Relaxed structures: Fm-3m Pt(100) on Pm-3m KZnF3(100)

2 cells of Pt(100) on 1 of KZnF3(100), with [010] along [010]; the film is strained by +2.5% and +2.5% in the plane and −4.3% along its normal. The learned potential PET-MAD placed the film on the substrate, for up to three pairs of terminations. DFT then relaxed up to 6 Å on each side of the interface, with the rest of the substrate held and the rest of the film rigid, and the same atoms of each slab alone.

The interface (F15K5Pt12Zn5), relaxed in r2SCAN+rVV10:
37
Lattice="4.0344 0 0 0 4.0344 0 0 0 43.2" pbc="T T F"
F 2.012 2.016 6.696
K 4.032 4.032 6.864
F 2.014 0 8.732
Zn 2.014 2.017 8.689
F 4.032 2.014 8.732
F 2.016 2.016 10.719
K 4.033 4.03 10.755
F 2.017 0 12.734
F 0 2.017 12.734
Zn 2.017 2.017 12.734
K 0 0 14.751
F 2.017 2.017 14.751
F 2.017 0 16.769
F 0 2.017 16.769
Zn 2.017 2.017 16.769
K 0 0 18.786
F 2.017 2.017 18.786
F 2.018 0.001 20.793
F 0.002 2.018 20.793
Zn 2.019 2.018 20.798
K 4.034 0.002 22.782
F 2.028 2.018 22.811
F 1.992 0 24.701
F 0.024 2.022 24.713
Zn 2.024 2.018 24.833
Pt 1.338 0.067 27.199
Pt 3.317 2.078 27.204
Pt 3.4 0.06 29.049
Pt 1.382 2.077 29.049
Pt 1.397 0.058 30.891
Pt 3.42 2.076 30.894
Pt 3.411 0.059 32.749
Pt 1.394 2.076 32.749
Pt 1.396 0.059 34.628
Pt 3.413 2.076 34.628
Pt 3.413 0.06 36.46
Pt 1.396 2.077 36.46

The strained slab of Fm-3m Pt(100) alone (Pt12), relaxed in r2SCAN+rVV10:
12
Lattice="4.0344 0 0 0 4.0344 0 0 0 22.4" pbc="T T F"
Pt 1.435 0.059 6.612
Pt 3.452 2.076 6.612
Pt 3.452 0.059 8.423
Pt 1.435 2.076 8.423
Pt 1.435 0.059 10.274
Pt 3.452 2.076 10.274
Pt 3.452 0.058 12.14
Pt 1.435 2.076 12.14
Pt 1.437 0.058 14.019
Pt 3.454 2.076 14.019
Pt 3.454 0.059 15.85
Pt 1.437 2.077 15.85

The interface (F15K5Pt12Zn5), relaxed in r2SCAN+rVV10:
37
Lattice="4.0344 0 0 0 4.0344 0 0 0 44.8" pbc="T T F"
Zn 2.01 2.018 7.337
F 4.028 2.02 7.272
F 2.008 4.033 7.269
F 2.013 2.017 9.324
K 4.029 4.034 9.256
F 2.013 0.002 11.336
Zn 2.013 2.019 11.339
F 4.03 2.017 11.334
K 0 0 13.349
F 2.017 2.017 13.349
F 2.017 0 15.366
F 0 2.017 15.366
Zn 2.017 2.017 15.366
K 0 0 17.384
F 2.017 2.017 17.384
F 2.017 0 19.401
F 0 2.017 19.401
Zn 2.017 2.017 19.401
F 2.016 2.016 21.413
K 4.034 4.033 21.39
Zn 2.015 2.015 23.447
F 4.032 2.014 23.387
F 2.017 4.032 23.387
K 0.003 4.029 25.248
F 2.008 2.018 25.433
Pt 0.114 1.972 28.243
Pt 2.133 3.99 28.244
Pt 2.134 1.972 30.056
Pt 0.115 3.99 30.063
Pt 0.117 1.972 31.906
Pt 2.133 3.989 31.906
Pt 2.133 1.972 33.769
Pt 0.116 3.989 33.769
Pt 0.118 1.972 35.648
Pt 2.135 3.989 35.648
Pt 2.135 1.973 37.479
Pt 0.118 3.99 37.479
